Relaxed structures: R-3m La2GeI2(0001) on P63/mmc WSe2(0001)

4 cells of La2GeI2(0001) on 7 of WSe2(0001), with [11-20] along [5-4-10]; the film is strained by −2.5% and −2.5% in the plane and +2.4% along its normal. The learned potential PET-MAD placed the film on the substrate, for up to three pairs of terminations. DFT then relaxed up to 6 Å on each side of the interface, with the rest of the substrate held and the rest of the film rigid, and the same atoms of each slab alone.

The interface (12 Ge, 24 I, 24 La, 56 Se and 28 W atoms), relaxed in r2SCAN+rVV10:
144
Lattice="-1.6497 8.5719 0 -6.5986 -5.7146 0 0 0 71.68" pbc="T T F"
Se -6.592 -1.912 7.547
Se -3.293 -1.912 7.547
Se -4.942 0.946 7.547
Se -1.643 0.946 7.547
Se -6.592 3.803 7.547
Se -3.293 3.803 7.547
Se -1.643 6.66 7.547
W -6.595 -3.817 9.211
W -4.945 -0.959 9.211
W -1.646 -0.959 9.211
W -6.595 1.898 9.211
W -3.296 1.898 9.211
W -4.945 4.755 9.211
W -1.646 4.755 9.211
Se -6.595 -1.912 10.871
Se -3.296 -1.912 10.871
Se -4.945 0.945 10.871
Se -1.646 0.945 10.871
Se -6.595 3.803 10.871
Se -3.296 3.803 10.871
Se -1.646 6.66 10.871
Se -6.599 -3.81 14.187
Se -4.949 -0.952 14.187
Se -1.65 -0.952 14.187
Se -6.599 1.905 14.187
Se -3.299 1.905 14.187
Se -4.949 4.762 14.187
Se -1.65 4.762 14.187
W -6.599 -1.905 15.853
W -3.299 -1.905 15.853
W -4.949 0.952 15.853
W -1.65 0.952 15.853
W -6.599 3.81 15.853
W -3.299 3.81 15.853
W -1.65 6.667 15.853
Se -6.599 -3.81 17.52
Se -4.949 -0.952 17.52
Se -1.65 -0.952 17.52
Se -6.599 1.905 17.52
Se -3.299 1.905 17.52
Se -4.949 4.762 17.52
Se -1.65 4.762 17.52
Se -6.599 -1.905 20.729
Se -3.299 -1.905 20.729
Se -4.949 0.952 20.729
Se -1.65 0.952 20.729
Se -6.599 3.81 20.729
Se -3.299 3.81 20.729
Se -1.65 6.667 20.729
W -6.599 -3.81 22.395
W -4.949 -0.952 22.395
W -1.65 -0.952 22.395
W -6.599 1.905 22.395
W -3.299 1.905 22.395
W -4.949 4.762 22.395
W -1.65 4.762 22.395
Se -6.599 -1.905 24.061
Se -3.299 -1.905 24.061
Se -4.949 0.952 24.061
Se -1.65 0.952 24.061
Se -6.599 3.81 24.061
Se -3.299 3.81 24.061
Se -1.65 6.667 24.061
Se -4.959 4.768 27.347
Se -6.611 -3.804 27.353
Se -4.963 -0.947 27.355
Se -1.658 -0.946 27.354
Se -6.607 1.906 27.354
Se -3.309 1.908 27.353
Se -1.657 4.771 27.354
W -6.611 -1.902 29.024
W -3.311 -1.899 29.015
W -4.957 0.955 29.023
W -1.66 0.956 29.022
W -6.61 3.811 29.014
W -3.307 3.815 29.014
W -1.659 6.673 29.024
Se -6.605 -3.81 30.687
Se -4.96 -0.952 30.689
Se -1.665 -0.948 30.688
Se -6.602 1.911 30.687
Se -3.307 1.917 30.686
Se -4.96 4.767 30.665
Se -1.664 4.771 30.689
I -4.042 0.504 34.316
I -0.739 3.363 34.315
I -1.571 7.648 34.316
I -4.862 4.79 34.352
La -5.695 -4.266 36.434
La -2.393 -1.404 36.436
La -6.518 0.022 36.428
La -3.215 2.876 36.434
Ge -4.867 -1.876 38.149
Ge -5.69 2.409 38.148
Ge -2.39 5.267 38.149
Ge -1.566 0.981 38.152
La -4.039 0.511 39.864
La -0.739 3.368 39.864
La -4.864 4.797 39.864
La -1.564 7.654 39.864
I -5.687 -4.252 41.983
I -2.388 -1.395 41.983
I -6.512 0.034 41.983
I -3.212 2.891 41.983
I -4.864 -1.867 45.389
I -1.565 0.99 45.389
I -5.689 2.419 45.389
I -2.39 5.276 45.389
La -4.039 0.512 47.511
La -0.74 3.369 47.511
La -4.864 4.798 47.511
La -1.565 7.655 47.511
Ge -5.687 -4.252 49.222
Ge -2.388 -1.395 49.222
Ge -6.512 0.034 49.222
Ge -3.213 2.891 49.222
La -4.864 -1.87 50.933
La -1.564 0.987 50.933
La -5.688 2.416 50.933
La -2.389 5.273 50.933
I -4.037 0.51 53.053
I -0.738 3.367 53.053
I -4.862 4.796 53.053
I -1.563 7.653 53.053
I -5.689 -4.248 56.459
I -2.39 -1.391 56.459
I -6.514 0.038 56.459
I -3.215 2.895 56.459
La -4.864 -1.869 58.581
La -1.565 0.988 58.581
La -5.689 2.417 58.581
La -2.389 5.274 58.581
Ge -4.039 0.511 60.302
Ge -0.74 3.368 60.302
Ge -4.864 4.797 60.302
Ge -1.565 7.654 60.302
La -5.69 -4.249 62.007
La -2.391 -1.391 62.007
La -6.515 0.037 62.007
La -3.216 2.895 62.007
I -4.863 -1.865 64.13
I -1.564 0.993 64.13
I -5.688 2.421 64.13
I -2.389 5.279 64.13

The strained slab of R-3m La2GeI2(0001) alone (12 Ge, 24 I and 24 La atoms), relaxed in r2SCAN+rVV10:
60
Lattice="-1.6497 8.5719 0 -6.5986 -5.7146 0 0 0 43.2" pbc="T T F"
I -4.04 0.5 6.695
I -0.741 3.357 6.695
I -4.865 4.787 6.695
I -1.566 7.644 6.695
La -5.691 -4.267 8.809
La -2.391 -1.41 8.809
La -6.516 0.019 8.809
La -3.217 2.876 8.809
Ge -4.866 -1.881 10.528
Ge -1.566 0.977 10.528
Ge -5.69 2.405 10.527
Ge -2.391 5.263 10.527
La -4.038 0.506 12.242
La -0.738 3.363 12.242
La -4.862 4.792 12.242
La -1.563 7.649 12.242
I -5.686 -4.258 14.362
I -2.387 -1.4 14.362
I -6.511 0.028 14.362
I -3.212 2.886 14.362
I -4.864 -1.872 17.767
I -1.564 0.985 17.767
I -5.688 2.413 17.767
I -2.389 5.271 17.767
La -4.038 0.507 19.889
La -0.739 3.364 19.889
La -4.863 4.793 19.889
La -1.564 7.65 19.889
Ge -5.686 -4.257 21.6
Ge -2.387 -1.4 21.6
Ge -6.511 0.029 21.6
Ge -3.212 2.886 21.6
La -4.863 -1.875 23.311
La -1.563 0.982 23.311
La -5.687 2.411 23.311
La -2.388 5.268 23.311
I -4.036 0.505 25.431
I -0.737 3.362 25.431
I -4.861 4.79 25.431
I -1.562 7.648 25.431
I -5.688 -4.253 28.837
I -2.389 -1.396 28.837
I -6.513 0.033 28.837
I -3.214 2.89 28.837
La -4.863 -1.874 30.959
La -1.564 0.983 30.959
La -5.688 2.412 30.959
La -2.389 5.269 30.959
Ge -4.038 0.505 32.68
Ge -0.739 3.363 32.68
Ge -4.863 4.791 32.68
Ge -1.564 7.649 32.68
La -5.689 -4.254 34.385
La -2.39 -1.397 34.385
La -6.514 0.032 34.385
La -3.215 2.889 34.385
I -4.862 -1.87 36.508
I -1.563 0.988 36.508
I -5.687 2.416 36.508
I -2.388 5.274 36.508
